Relaxed structures from a DFT study of these cases:
- tricarbonyl(cycloheptatriene)molybdenum adsorbed on a full inhibitor layer of trimethoxy(propyl)silane (bound by Si(nPr)(OMe)3 → SiC5H13O2* + CH2O* + ½ H2; 2.0 per nm²) on bare W(110)
- the reaction Mo(cht)(CO)3 → Mo(cht)(CO)2* + CO* (Mo(cht)(CO)3 = tricarbonyl(cycloheptatriene)molybdenum) at a full inhibitor layer of trimethoxy(propyl)silane (bound by Si(nPr)(OMe)3 → SiC5H13O2* + CH2O* + ½ H2; 2.0 per nm²) on bare W(110)
- the reaction Mo(cht)(CO)3 → C10H7MoO3* + H* (by C-H scission; Mo(cht)(CO)3 = tricarbonyl(cycloheptatriene)molybdenum) at a full inhibitor layer of trimethoxy(propyl)silane (bound by Si(nPr)(OMe)3 → SiC5H13O2* + CH2O* + ½ H2; 2.0 per nm²) on bare W(110)
- the reaction [CH2O]* + Mo(cht)(CO)3 → [CH2O]Mo(cht)(CO)2* + CO (Mo(cht)(CO)3 = tricarbonyl(cycloheptatriene)molybdenum) at a full inhibitor layer of trimethoxy(propyl)silane (bound by Si(nPr)(OMe)3 → SiC5H13O2* + CH2O* + ½ H2; 2.0 per nm²) on bare W(110)
- tricarbonyl(cycloheptatriene)molybdenum adsorbed on a full inhibitor layer of trimethoxy(propyl)silane (bound by Si(nPr)(OMe)3 → SiC5H13O2* + CH2O* + ½ H2; 2.0 per nm²), less one molecule per cell, on bare W(110)
- the reaction Mo(cht)(CO)3 → C10H7MoO3* + H* (by C-H scission; Mo(cht)(CO)3 = tricarbonyl(cycloheptatriene)molybdenum) at a full inhibitor layer of trimethoxy(propyl)silane (bound by Si(nPr)(OMe)3 → SiC5H13O2* + CH2O* + ½ H2; 2.0 per nm²), less one molecule per cell, on bare W(110)

They can include metastable forms and reference structures, such as a clean host or a free molecule. Learned potentials proposed many of the starting structures, and made any amorphous part.

A slab (C22H38MoO9Si2W84), relaxed in r2SCAN+rVV10 with the first 42 atoms held:
156
Lattice="12.9382 0 0 -5.9863 11.47 0 0 0 25" pbc="T T F"
W 3.862 0.273 6
W 11.586 0.819 6
W 6.373 1.365 6
W 1.159 1.912 6
W 8.883 2.458 6
W 3.669 3.004 6
W -1.545 3.55 6
W 6.179 4.096 6
W 0.965 4.643 6
W 8.69 5.189 6
W 3.476 5.735 6
W -1.738 6.281 6
W 5.986 6.827 6
W 0.772 7.374 6
W 8.497 7.92 6
W 3.283 8.466 6
W -1.931 9.012 6
W 5.793 9.558 6
W 0.579 10.104 6
W -4.635 10.651 6
W 3.09 11.197 6
W 0 0 8.235
W 7.724 0.546 8.235
W 2.51 1.092 8.235
W 10.235 1.639 8.235
W 5.021 2.185 8.235
W -0.193 2.731 8.235
W 7.531 3.277 8.235
W 2.317 3.823 8.235
W 10.042 4.37 8.235
W 4.828 4.916 8.235
W -0.386 5.462 8.235
W 7.338 6.008 8.235
W 2.124 6.554 8.235
W -3.09 7.101 8.235
W 4.635 7.647 8.235
W -0.579 8.193 8.235
W 7.145 8.739 8.235
W 1.931 9.285 8.235
W -3.283 9.832 8.235
W 4.441 10.378 8.235
W -0.772 10.924 8.235
W 11.615 0.811 10.437
W 8.858 2.471 10.434
W 5.999 6.821 10.437
W -4.621 10.642 10.421
W 3.867 0.275 10.482
W 6.369 1.361 10.487
W 1.153 1.917 10.472
W 3.66 2.991 10.474
W -1.545 3.547 10.522
W 6.151 4.116 10.461
W 0.958 4.642 10.466
W 8.688 5.192 10.482
W 3.477 5.736 10.486
W -1.752 6.276 10.476
W 0.803 7.372 10.47
W 8.502 7.902 10.48
W 3.275 8.475 10.491
W -1.93 9.006 10.461
W 5.788 9.558 10.477
W 0.579 10.126 10.481
W 3.084 11.186 10.491
W 10.214 1.569 12.562
W 7.497 3.304 12.618
W 4.826 4.939 12.629
W 4.608 7.67 12.645
W -0.539 8.195 12.581
W 7.21 8.704 12.606
W -3.306 9.828 12.633
W -5.963 11.437 12.612
W 7.656 0.569 12.705
W 2.431 1.062 12.666
W 4.97 2.172 12.671
W 2.329 3.824 12.677
W 10.026 4.332 12.726
W -0.35 5.508 12.651
W 7.356 5.974 12.726
W -3.065 7.158 12.711
W 1.956 9.372 12.697
W 4.506 10.339 12.728
W -0.801 10.937 12.67
W -0.202 2.706 12.83
W 2.146 6.518 12.762
C 9.061 2.549 14.018
C 11.696 1.14 14.063
C -1.172 4.32 14.199
C -1.964 8.551 14.335
O -2.066 9.995 14.296
O 7.795 2.112 14.356
O 8.559 6.538 14.404
O 5.829 11.254 14.363
C 7.428 7.367 14.488
H -0.845 8.338 14.561
H 7.706 8.461 14.647
O -0.574 5.361 14.725
O 4.775 2.302 14.848
Si 3.086 2.767 14.823
Si 3.523 7.949 14.846
O 2.559 1.099 14.866
O 2.476 9.347 14.865
O 2.298 6.749 14.988
Mo 10.822 2.738 15.093
H -2.463 8.15 15.222
H 6.752 7.049 15.281
H 4.771 0.334 15.538
H -4.346 10.869 15.523
H 6.306 1.244 15.684
H 1.554 10.943 15.742
C 1.709 0.451 15.804
H 0.71 0.891 15.775
C 5.226 1.297 15.774
H 0.43 7.188 15.776
H 0.68 9.414 15.908
H 5.861 9.391 15.88
C 1.671 9.872 15.919
H 8.297 4.209 16.103
C 1.358 6.694 16.06
H 3.655 5.3 16.181
H 1.14 5.65 16.264
H -2.603 5.397 16.397
H 9.273 0.342 16.464
H 5.678 3.901 16.459
H 5.013 7.046 16.527
C 4.39 7.948 16.527
C 2.821 3.366 16.604
C 9.116 3.67 16.568
H 1.759 3.629 16.666
C 10.304 4.363 16.731
H 11.613 0.368 16.799
H 2.138 0.538 16.806
C 9.708 1.272 16.803
H 4.952 1.598 16.787
C 5.263 9.175 16.771
H 1.788 7.169 16.943
H 2.159 9.698 16.881
H 4.615 10.047 16.9
C 11.077 1.295 16.974
H 7.761 2.104 17.033
C 3.679 4.578 17
C -1.375 3.797 17.059
H -0.545 4.492 17.091
C -1.03 2.43 17.179
H 0.026 2.231 17.315
C 8.79 2.371 17.266
H 2.974 2.547 17.319
C 5.133 4.262 17.334
H 3.693 7.815 17.364
H 5.644 5.158 17.696
H 6.862 8.189 17.848
H 3.222 5.077 17.862
C 6.176 9.031 17.981
H 5.208 3.508 18.123
H 6.779 9.929 18.142
H 8.856 2.498 18.354
H 5.601 8.846 18.893

A slab (C22H38MoO9Si2W84), relaxed in r2SCAN+rVV10 with the first 42 atoms held:
156
Lattice="12.9382 0 0 -5.9863 11.47 0 0 0 25" pbc="T T F"
W 3.862 0.273 6
W 11.586 0.819 6
W 6.373 1.365 6
W 1.159 1.912 6
W 8.883 2.458 6
W 3.669 3.004 6
W -1.545 3.55 6
W 6.179 4.096 6
W 0.965 4.643 6
W 8.69 5.189 6
W 3.476 5.735 6
W -1.738 6.281 6
W 5.986 6.827 6
W 0.772 7.374 6
W 8.497 7.92 6
W 3.283 8.466 6
W -1.931 9.012 6
W 5.793 9.558 6
W 0.579 10.104 6
W -4.635 10.651 6
W 3.09 11.197 6
W 0 0 8.235
W 7.724 0.546 8.235
W 2.51 1.092 8.235
W 10.235 1.639 8.235
W 5.021 2.185 8.235
W -0.193 2.731 8.235
W 7.531 3.277 8.235
W 2.317 3.823 8.235
W 10.042 4.37 8.235
W 4.828 4.916 8.235
W -0.386 5.462 8.235
W 7.338 6.008 8.235
W 2.124 6.554 8.235
W -3.09 7.101 8.235
W 4.635 7.647 8.235
W -0.579 8.193 8.235
W 7.145 8.739 8.235
W 1.931 9.285 8.235
W -3.283 9.832 8.235
W 4.441 10.378 8.235
W -0.772 10.924 8.235
W 6.009 6.816 10.442
W 5.772 9.55 10.443
W 3.863 0.284 10.496
W 11.592 0.83 10.461
W 6.377 1.35 10.462
W 1.161 1.927 10.486
W 8.889 2.47 10.465
W 3.681 2.994 10.477
W -1.552 3.535 10.484
W 6.187 4.1 10.488
W 0.953 4.648 10.476
W 8.703 5.201 10.495
W 3.486 5.73 10.486
W -1.745 6.278 10.476
W 0.798 7.361 10.468
W 8.494 7.917 10.479
W 3.261 8.446 10.477
W -1.943 9.014 10.467
W 0.562 10.098 10.468
W -4.647 10.668 10.455
W 3.086 11.192 10.471
W 7.69 0.515 12.577
W 7.559 3.246 12.624
W -0.361 5.441 12.631
W -0.565 8.152 12.588
W 7.157 8.78 12.612
W 4.455 10.344 12.591
W 6.939 11.41 12.565
W 2.504 1.085 12.724
W 10.22 1.578 12.738
W 5.063 2.171 12.689
W 2.42 3.83 12.651
W 10.031 4.392 12.677
W 4.856 4.944 12.655
W 7.33 6.023 12.725
W -3.101 7.204 12.72
W 4.589 7.641 12.653
W 1.904 9.292 12.687
W -3.308 9.844 12.664
W -0.801 10.928 12.668
W -0.239 2.738 12.763
W 2.137 6.499 12.779
H 0.803 1.268 13.577
O -2.051 10.027 14.304
O 8.461 6.689 14.412
C -1.978 8.583 14.359
C 7.322 7.491 14.466
C 9.355 3.071 14.56
H -0.859 8.362 14.565
H 7.588 8.598 14.621
Si 3.236 2.883 14.843
H 8.275 2.995 14.815
C -0.506 4.166 14.783
O 2.375 9.337 14.81
C 11.504 1.724 14.857
C 10.053 1.815 14.918
O 4.92 2.452 14.869
C -1.756 4.914 14.875
Si 3.493 7.987 14.85
O 2.674 1.243 14.965
C -0.397 2.731 15.01
C 9.849 4.391 14.962
H 0.383 4.704 15.089
O 2.316 6.743 15.079
H 11.864 0.742 15.155
H -1.664 5.946 15.191
H 9.099 5.105 15.262
H 6.648 7.182 15.263
H -2.468 8.218 15.268
H 0.545 2.378 15.397
H 5.136 0.489 15.527
H 9.521 1.059 15.479
H 0.392 7.286 15.64
H 5.678 9.719 15.599
H 1.832 11.135 15.627
H 6.563 1.546 15.677
H -4.743 11.437 15.715
C 5.478 1.495 15.782
C 1.727 10.07 15.846
H 0.663 9.822 15.864
C 2.157 0.47 16.048
C 1.296 6.859 16.079
H 2.867 4.785 16.223
H -3.1 11.182 16.337
C 2.825 3.723 16.487
H 1.075 5.874 16.487
C 4.373 8.248 16.501
H 5.068 7.409 16.624
C 5.149 9.571 16.551
H 4.442 10.408 16.626
H 1.764 3.517 16.687
H 5.195 1.746 16.803
Mo 11.135 3.438 16.848
H 5.569 3.982 16.848
H 2.184 9.844 16.81
H 1.932 1.118 16.898
H 1.637 7.489 16.901
H 3.689 8.179 17.356
H 6.903 8.864 17.607
C 4.982 4.253 17.729
H 4.813 5.332 17.679
C 6.143 9.644 17.704
H 6.648 10.612 17.741
C 3.643 3.524 17.774
C -1.222 4.925 17.904
H 3.782 2.463 17.998
C 9.59 3.334 18.01
C -0.824 2.321 18.088
O -0.853 5.848 18.513
H 3.06 3.916 18.614
H 5.588 4.05 18.613
O 8.637 3.253 18.669
H 5.644 9.5 18.665
O -0.182 1.665 18.802

A slab (C22H38MoO9Si2W84), relaxed in r2SCAN+rVV10 with the first 42 atoms held:
156
Lattice="12.9382 0 0 -5.9863 11.47 0 0 0 25" pbc="T T F"
W 3.862 0.273 6
W 11.586 0.819 6
W 6.373 1.365 6
W 1.159 1.912 6
W 8.883 2.458 6
W 3.669 3.004 6
W -1.545 3.55 6
W 6.179 4.096 6
W 0.965 4.643 6
W 8.69 5.189 6
W 3.476 5.735 6
W -1.738 6.281 6
W 5.986 6.827 6
W 0.772 7.374 6
W 8.497 7.92 6
W 3.283 8.466 6
W -1.931 9.012 6
W 5.793 9.558 6
W 0.579 10.104 6
W -4.635 10.651 6
W 3.09 11.197 6
W 0 0 8.235
W 7.724 0.546 8.235
W 2.51 1.092 8.235
W 10.235 1.639 8.235
W 5.021 2.185 8.235
W -0.193 2.731 8.235
W 7.531 3.277 8.235
W 2.317 3.823 8.235
W 10.042 4.37 8.235
W 4.828 4.916 8.235
W -0.386 5.462 8.235
W 7.338 6.008 8.235
W 2.124 6.554 8.235
W -3.09 7.101 8.235
W 4.635 7.647 8.235
W -0.579 8.193 8.235
W 7.145 8.739 8.235
W 1.931 9.285 8.235
W -3.283 9.832 8.235
W 4.441 10.378 8.235
W -0.772 10.924 8.235
W 11.615 0.812 10.436
W 8.858 2.47 10.435
W 5.999 6.821 10.436
W -4.62 10.642 10.421
W 3.868 0.275 10.482
W 6.368 1.361 10.489
W 1.152 1.916 10.47
W 3.66 2.99 10.474
W -1.546 3.548 10.522
W 6.151 4.115 10.462
W 0.957 4.644 10.464
W 8.688 5.192 10.482
W 3.477 5.737 10.486
W -1.752 6.276 10.477
W 0.803 7.373 10.47
W 8.503 7.902 10.48
W 3.276 8.476 10.492
W -1.929 9.006 10.461
W 5.789 9.559 10.477
W 0.579 10.125 10.482
W 3.083 11.185 10.491
W 10.212 1.567 12.562
W 7.498 3.304 12.617
W 4.826 4.941 12.626
W 4.61 7.67 12.645
W -0.539 8.195 12.582
W 7.212 8.703 12.605
W -3.301 9.827 12.633
W -5.963 11.436 12.61
W 7.653 0.569 12.709
W 2.431 1.061 12.661
W 4.963 2.175 12.678
W 2.321 3.825 12.667
W 10.029 4.332 12.726
W -0.349 5.509 12.653
W 7.358 5.973 12.725
W -3.065 7.157 12.712
W 1.957 9.371 12.7
W 4.506 10.337 12.726
W -0.8 10.943 12.674
W -0.205 2.707 12.828
W 2.147 6.517 12.761
C 9.066 2.553 14.019
C 11.697 1.135 14.057
C -1.176 4.32 14.202
C -1.962 8.567 14.335
O -2.062 10.01 14.3
O 7.802 2.107 14.355
O 8.558 6.538 14.404
O 5.835 11.249 14.362
C 7.427 7.368 14.486
H -0.843 8.35 14.559
H 7.707 8.461 14.644
O -0.573 5.358 14.729
Si 3.034 2.77 14.818
Si 3.528 7.941 14.848
O 2.556 1.087 14.856
O 4.74 2.375 14.863
O 2.472 9.335 14.869
O 2.314 6.729 14.994
Mo 10.826 2.734 15.093
H -2.463 8.165 15.222
H 6.75 7.051 15.279
H -4.344 10.843 15.484
H 4.736 0.469 15.706
H 6.296 1.343 15.687
H 1.557 10.944 15.731
C 1.712 0.419 15.786
H 0.713 0.858 15.773
C 5.225 1.437 15.838
H 0.442 7.188 15.764
H 0.682 9.418 15.922
H 5.876 9.373 15.887
C 1.674 9.875 15.921
H 8.297 4.163 16.112
C 1.367 6.695 16.061
H 3.626 5.276 16.34
H 1.143 5.655 16.279
H -2.617 5.378 16.414
H 9.311 0.307 16.468
H 5.006 7.028 16.54
C 4.393 7.939 16.531
C 2.744 3.338 16.601
C 9.123 3.633 16.574
H 1.71 3.694 16.68
C 10.303 4.342 16.74
H 11.652 0.36 16.783
H 2.148 0.484 16.787
C 9.738 1.24 16.808
H 5.023 1.827 16.839
C 5.275 9.159 16.776
H 4.745 4.081 16.929
H 1.792 7.18 16.94
H 2.167 9.713 16.883
H 4.632 10.035 16.906
C 11.107 1.28 16.966
H 7.787 2.052 17.046
C 3.714 4.437 17.033
C -1.37 3.788 17.065
H -0.547 4.491 17.099
C -1.01 2.424 17.171
H 0.049 2.235 17.3
C 8.813 2.33 17.274
H 2.826 2.483 17.286
H 3.69 7.819 17.364
H 6.87 8.167 17.854
C 6.185 9.009 17.989
H 6.787 9.906 18.156
H 8.884 2.459 18.362
C 3.482 4.905 18.465
H 2.468 5.293 18.59
H 4.182 5.694 18.75
H 5.606 8.82 18.897
H 3.603 4.078 19.169

A slab (C22H38MoO9Si2W84), relaxed in r2SCAN+rVV10 with the first 42 atoms held:
156
Lattice="12.9382 0 0 -5.9863 11.47 0 0 0 25" pbc="T T F"
W 3.862 0.273 6
W 11.586 0.819 6
W 6.373 1.365 6
W 1.159 1.912 6
W 8.883 2.458 6
W 3.669 3.004 6
W -1.545 3.55 6
W 6.179 4.096 6
W 0.965 4.643 6
W 8.69 5.189 6
W 3.476 5.735 6
W -1.738 6.281 6
W 5.986 6.827 6
W 0.772 7.374 6
W 8.497 7.92 6
W 3.283 8.466 6
W -1.931 9.012 6
W 5.793 9.558 6
W 0.579 10.104 6
W -4.635 10.651 6
W 3.09 11.197 6
W 0 0 8.235
W 7.724 0.546 8.235
W 2.51 1.092 8.235
W 10.235 1.639 8.235
W 5.021 2.185 8.235
W -0.193 2.731 8.235
W 7.531 3.277 8.235
W 2.317 3.823 8.235
W 10.042 4.37 8.235
W 4.828 4.916 8.235
W -0.386 5.462 8.235
W 7.338 6.008 8.235
W 2.124 6.554 8.235
W -3.09 7.101 8.235
W 4.635 7.647 8.235
W -0.579 8.193 8.235
W 7.145 8.739 8.235
W 1.931 9.285 8.235
W -3.283 9.832 8.235
W 4.441 10.378 8.235
W -0.772 10.924 8.235
W 11.58 0.814 10.434
W 8.874 2.462 10.431
W 5.769 9.553 10.419
W 3.855 0.265 10.506
W 6.363 1.356 10.471
W 1.163 1.933 10.477
W 3.678 2.997 10.483
W -1.519 3.541 10.455
W 6.163 4.099 10.504
W 0.972 4.667 10.468
W 8.676 5.202 10.468
W 3.48 5.722 10.501
W -1.722 6.288 10.452
W 6.005 6.807 10.469
W 0.805 7.358 10.469
W 8.494 7.921 10.503
W 3.263 8.463 10.472
W -1.94 9.014 10.482
W 0.57 10.111 10.492
W -4.638 10.651 10.458
W 3.082 11.208 10.483
W 12.905 0.032 12.569
W -0.185 2.723 12.612
W 7.529 3.256 12.636
W 10.105 4.398 12.572
W 4.605 7.694 12.613
W -0.527 8.13 12.575
W 7.068 8.826 12.599
W 4.432 10.368 12.608
W 7.732 0.531 12.722
W 2.448 1.074 12.695
W 10.243 1.66 12.683
W 5.016 2.154 12.71
W 2.383 3.804 12.699
W 4.866 4.89 12.729
W -0.374 5.443 12.739
W -3.032 7.165 12.709
W 1.945 9.281 12.727
W -3.371 9.821 12.746
W -0.821 10.908 12.697
W 7.372 6.068 12.774
W 2.141 6.492 12.759
H 0.802 10.745 13.759
C 7.125 4.421 14.312
O 8.541 7.107 14.324
O -1.962 9.964 14.348
C 10.295 0.454 14.427
C -2.009 4.944 14.37
C -1.76 8.539 14.372
C 8.295 8.516 14.418
C 8.959 1.092 14.491
O 6.152 5.295 14.515
H 12.388 0.455 14.598
C 11.562 1.224 14.572
H -0.645 8.352 14.594
H 4.357 10.812 14.638
H 7.201 8.649 14.7
O 2.385 1.174 14.911
O 4.722 2.289 14.883
Si 3.039 2.796 14.893
Mo 9.075 3.838 14.931
O -0.982 5.379 14.932
Si 3.571 7.873 14.852
O 2.413 9.172 14.909
O 2.423 6.595 14.981
H -2.252 8.081 15.235
H -4.115 8.946 15.272
H 6.028 0.808 15.419
H -0.355 2.926 15.445
H -4.943 11.248 15.594
C 8.546 1.803 15.695
C -1.103 2.172 15.736
C 5.176 1.331 15.846
H 0.619 7.162 15.849
H 5.72 9.604 15.833
C 1.942 0.297 15.938
H 0.674 9.643 15.928
H 4.402 0.592 16.048
H 7.502 1.753 15.961
H 1.051 5.455 15.972
C 1.445 6.467 16.01
C 1.757 9.729 16.049
H 2.027 10.783 16.133
H -3.281 11.016 16.155
C 8.701 5.243 16.264
C 10.679 2.894 16.386
H 3.812 5.269 16.397
H 5.25 7.148 16.42
H -0.613 1.586 16.533
C 4.501 7.949 16.496
C 9.382 2.401 16.665
C 2.911 3.336 16.704
H 1.71 0.868 16.838
H 5.452 1.85 16.768
H 4.95 4.042 16.841
C 5.217 9.279 16.752
H 1.898 3.688 16.929
H 2.067 9.195 16.949
H 1.914 6.656 16.978
H 4.484 10.064 16.977
H 11.047 3.592 17.134
C 3.942 4.411 17.058
O 8.476 6.023 17.085
H 3.074 2.459 17.346
H 3.872 7.691 17.358
H 8.895 2.754 17.57
H 7.009 8.449 17.64
C 6.243 9.193 17.876
H 6.738 10.154 18.042
C 3.869 4.85 18.515
H 4.619 5.611 18.742
H 2.884 5.262 18.754
H 5.772 8.893 18.816
H 4.037 4.004 19.187

A slab (C22H38MoO9Si2W84), relaxed in r2SCAN+rVV10 with the first 42 atoms held:
156
Lattice="12.9382 0 0 -5.9863 11.47 0 0 0 25" pbc="T T F"
W 3.862 0.273 6
W 11.586 0.819 6
W 6.373 1.365 6
W 1.159 1.912 6
W 8.883 2.458 6
W 3.669 3.004 6
W -1.545 3.55 6
W 6.179 4.096 6
W 0.965 4.643 6
W 8.69 5.189 6
W 3.476 5.735 6
W -1.738 6.281 6
W 5.986 6.827 6
W 0.772 7.374 6
W 8.497 7.92 6
W 3.283 8.466 6
W -1.931 9.012 6
W 5.793 9.558 6
W 0.579 10.104 6
W -4.635 10.651 6
W 3.09 11.197 6
W 0 0 8.235
W 7.724 0.546 8.235
W 2.51 1.092 8.235
W 10.235 1.639 8.235
W 5.021 2.185 8.235
W -0.193 2.731 8.235
W 7.531 3.277 8.235
W 2.317 3.823 8.235
W 10.042 4.37 8.235
W 4.828 4.916 8.235
W -0.386 5.462 8.235
W 7.338 6.008 8.235
W 2.124 6.554 8.235
W -3.09 7.101 8.235
W 4.635 7.647 8.235
W -0.579 8.193 8.235
W 7.145 8.739 8.235
W 1.931 9.285 8.235
W -3.283 9.832 8.235
W 4.441 10.378 8.235
W -0.772 10.924 8.235
W 11.611 0.814 10.449
W 8.861 2.472 10.448
W 5.997 6.82 10.436
W -4.622 10.645 10.419
W 3.866 0.274 10.481
W 6.368 1.361 10.485
W 1.154 1.916 10.469
W 3.661 2.991 10.474
W -1.547 3.545 10.522
W 6.153 4.114 10.457
W 0.96 4.643 10.464
W 8.69 5.193 10.482
W 3.478 5.734 10.483
W -1.754 6.277 10.474
W 0.803 7.371 10.464
W 8.499 7.903 10.479
W 3.274 8.47 10.497
W -1.932 9.006 10.459
W 5.787 9.558 10.475
W 0.578 10.124 10.485
W 3.08 11.181 10.497
W 10.211 1.557 12.576
W 7.503 3.315 12.62
W 4.829 4.935 12.625
W -0.343 5.518 12.636
W -0.546 8.191 12.583
W 7.198 8.71 12.595
W -3.311 9.828 12.63
W -5.951 11.447 12.611
W 7.625 0.581 12.724
W 2.438 1.068 12.671
W 4.98 2.169 12.667
W 2.338 3.826 12.668
W 10.03 4.331 12.743
W 7.356 5.98 12.722
W -3.069 7.161 12.707
W 4.592 7.653 12.653
W 1.921 9.324 12.689
W 4.545 10.306 12.747
W -0.808 10.936 12.67
W -0.205 2.712 12.827
W 2.146 6.507 12.782
H 9.327 0.148 13.588
C 9.115 2.708 14.04
C 11.74 1.176 14.083
C -1.102 4.329 14.239
C -1.965 8.554 14.333
O -2.068 9.997 14.29
O 7.854 2.184 14.35
O 8.542 6.546 14.4
O 5.868 11.281 14.366
C 7.416 7.38 14.483
H -0.849 8.339 14.565
H 7.699 8.472 14.639
O -0.531 5.4 14.697
O 4.778 2.336 14.844
Si 3.081 2.769 14.831
O 2.581 1.093 14.862
Si 3.486 7.94 14.854
O 2.435 9.335 14.858
O 2.265 6.735 14.998
Mo 10.869 2.773 15.084
H -2.47 8.156 15.218
H 6.738 7.065 15.276
H 4.892 0.368 15.52
H -4.379 10.882 15.493
H 1.554 10.966 15.715
C 1.74 0.446 15.813
C 5.257 1.361 15.788
H 6.343 1.395 15.761
H 0.417 7.244 15.803
H 0.768 0.939 15.854
H 5.816 9.41 15.864
H 0.66 9.454 15.933
C 1.658 9.897 15.914
C 1.322 6.707 16.083
H 8.407 4.353 16.244
H 3.614 5.308 16.2
H -2.387 5.368 16.269
H 1.051 5.678 16.298
H 9.189 0.566 16.366
H 5.637 3.922 16.542
H 5 7.061 16.527
C 4.364 7.954 16.526
C 2.767 3.372 16.592
H 1.7 3.632 16.636
H 11.557 0.371 16.66
C 9.229 3.784 16.675
C 10.491 4.368 16.699
H 2.219 0.472 16.795
C 9.716 1.407 16.802
H 4.904 1.626 16.786
C 5.218 9.198 16.756
C 11.087 1.315 16.921
H 2.16 9.737 16.871
H 4.557 10.062 16.872
C 3.613 4.583 17.016
H 1.779 7.169 16.958
C -1.225 3.785 17.147
H 7.847 2.296 17.338
C -0.99 2.416 17.277
H 2.905 2.551 17.308
C 8.91 2.516 17.425
C 5.057 4.274 17.398
H 3.673 7.814 17.366
H 0.009 2.115 17.6
H 5.55 5.17 17.785
H 6.835 8.257 17.846
H 3.124 5.076 17.863
C 6.131 9.085 17.97
H 6.713 9.998 18.121
H 5.108 3.514 18.184
H 9.149 2.622 18.49
H 5.558 8.898 18.882

A slab (C22H38MoO9Si2W84), relaxed in r2SCAN+rVV10 with the first 42 atoms held:
156
Lattice="12.9382 0 0 -5.9863 11.47 0 0 0 25" pbc="T T F"
W 3.862 0.273 6
W 11.586 0.819 6
W 6.373 1.365 6
W 1.159 1.912 6
W 8.883 2.458 6
W 3.669 3.004 6
W -1.545 3.55 6
W 6.179 4.096 6
W 0.965 4.643 6
W 8.69 5.189 6
W 3.476 5.735 6
W -1.738 6.281 6
W 5.986 6.827 6
W 0.772 7.374 6
W 8.497 7.92 6
W 3.283 8.466 6
W -1.931 9.012 6
W 5.793 9.558 6
W 0.579 10.104 6
W -4.635 10.651 6
W 3.09 11.197 6
W 0 0 8.235
W 7.724 0.546 8.235
W 2.51 1.092 8.235
W 10.235 1.639 8.235
W 5.021 2.185 8.235
W -0.193 2.731 8.235
W 7.531 3.277 8.235
W 2.317 3.823 8.235
W 10.042 4.37 8.235
W 4.828 4.916 8.235
W -0.386 5.462 8.235
W 7.338 6.008 8.235
W 2.124 6.554 8.235
W -3.09 7.101 8.235
W 4.635 7.647 8.235
W -0.579 8.193 8.235
W 7.145 8.739 8.235
W 1.931 9.285 8.235
W -3.283 9.832 8.235
W 4.441 10.378 8.235
W -0.772 10.924 8.235
W 11.611 0.813 10.449
W 8.861 2.472 10.449
W 5.998 6.82 10.435
W -4.622 10.645 10.418
W 3.867 0.275 10.481
W 6.368 1.361 10.488
W 1.153 1.915 10.466
W 3.662 2.99 10.473
W -1.548 3.545 10.521
W 6.153 4.114 10.459
W 0.958 4.644 10.461
W 8.691 5.193 10.482
W 3.478 5.734 10.483
W -1.754 6.278 10.475
W 0.803 7.372 10.464
W 8.499 7.903 10.479
W 3.274 8.47 10.497
W -1.931 9.007 10.46
W 5.787 9.558 10.474
W 0.578 10.125 10.487
W 3.08 11.181 10.498
W 10.21 1.556 12.575
W 7.502 3.315 12.621
W 4.83 4.937 12.624
W -0.344 5.521 12.637
W -0.547 8.193 12.585
W 7.199 8.71 12.596
W -3.307 9.828 12.629
W -5.953 11.446 12.608
W 7.624 0.582 12.729
W 2.439 1.068 12.666
W 4.973 2.173 12.674
W 2.331 3.829 12.657
W 10.031 4.332 12.743
W 7.358 5.98 12.722
W -3.068 7.163 12.707
W 4.594 7.653 12.651
W 1.922 9.322 12.691
W 4.544 10.305 12.748
W -0.808 10.943 12.676
W -0.208 2.711 12.824
W 2.148 6.505 12.782
H 9.328 0.146 13.589
C 9.12 2.709 14.04
C 11.741 1.174 14.085
C -1.099 4.325 14.236
C -1.963 8.569 14.334
O -2.066 10.011 14.293
O 7.859 2.183 14.35
O 8.546 6.547 14.4
O 5.868 11.28 14.367
C 7.42 7.382 14.482
H -0.846 8.353 14.566
H 7.704 8.474 14.638
O -0.525 5.393 14.699
O 2.58 1.079 14.849
Si 3.027 2.773 14.825
O 4.74 2.415 14.859
Si 3.495 7.934 14.857
O 2.439 9.326 14.86
O 2.282 6.722 15.002
Mo 10.873 2.77 15.083
H -2.47 8.168 15.217
H 6.741 7.068 15.275
H -4.406 10.866 15.432
H 4.867 0.508 15.689
H 1.554 10.966 15.7
C 1.751 0.409 15.796
H 6.341 1.524 15.766
H 0.431 7.246 15.792
H 0.794 0.924 15.891
C 5.259 1.515 15.855
H 5.836 9.387 15.867
H 0.673 9.452 15.948
C 1.667 9.9 15.914
C 1.331 6.707 16.081
H 8.417 4.339 16.258
H -2.377 5.364 16.275
H 1.054 5.68 16.302
H 9.211 0.562 16.372
H 3.544 5.289 16.378
H 4.99 7.043 16.547
C 4.368 7.947 16.532
C 2.676 3.336 16.59
H 1.633 3.673 16.647
H 11.585 0.369 16.657
C 9.244 3.774 16.685
C 10.504 4.363 16.705
H 2.262 0.375 16.761
C 9.74 1.401 16.808
H 4.963 1.872 16.845
C 5.233 9.184 16.758
C 11.113 1.312 16.921
H 2.179 9.758 16.869
H 4.578 10.054 16.866
H 4.661 4.105 16.996
H 1.785 7.172 16.957
C 3.62 4.443 17.064
C -1.213 3.782 17.151
C -0.969 2.415 17.28
H 2.752 2.475 17.267
H 7.876 2.281 17.372
C 8.939 2.507 17.443
H 3.668 7.827 17.368
H 0.032 2.12 17.602
H 6.841 8.24 17.858
C 6.14 9.071 17.976
H 6.724 9.982 18.128
H 9.194 2.616 18.503
C 3.321 4.889 18.49
H 2.288 5.233 18.581
H 3.984 5.699 18.807
H 5.562 8.888 18.886
H 3.449 4.06 19.191
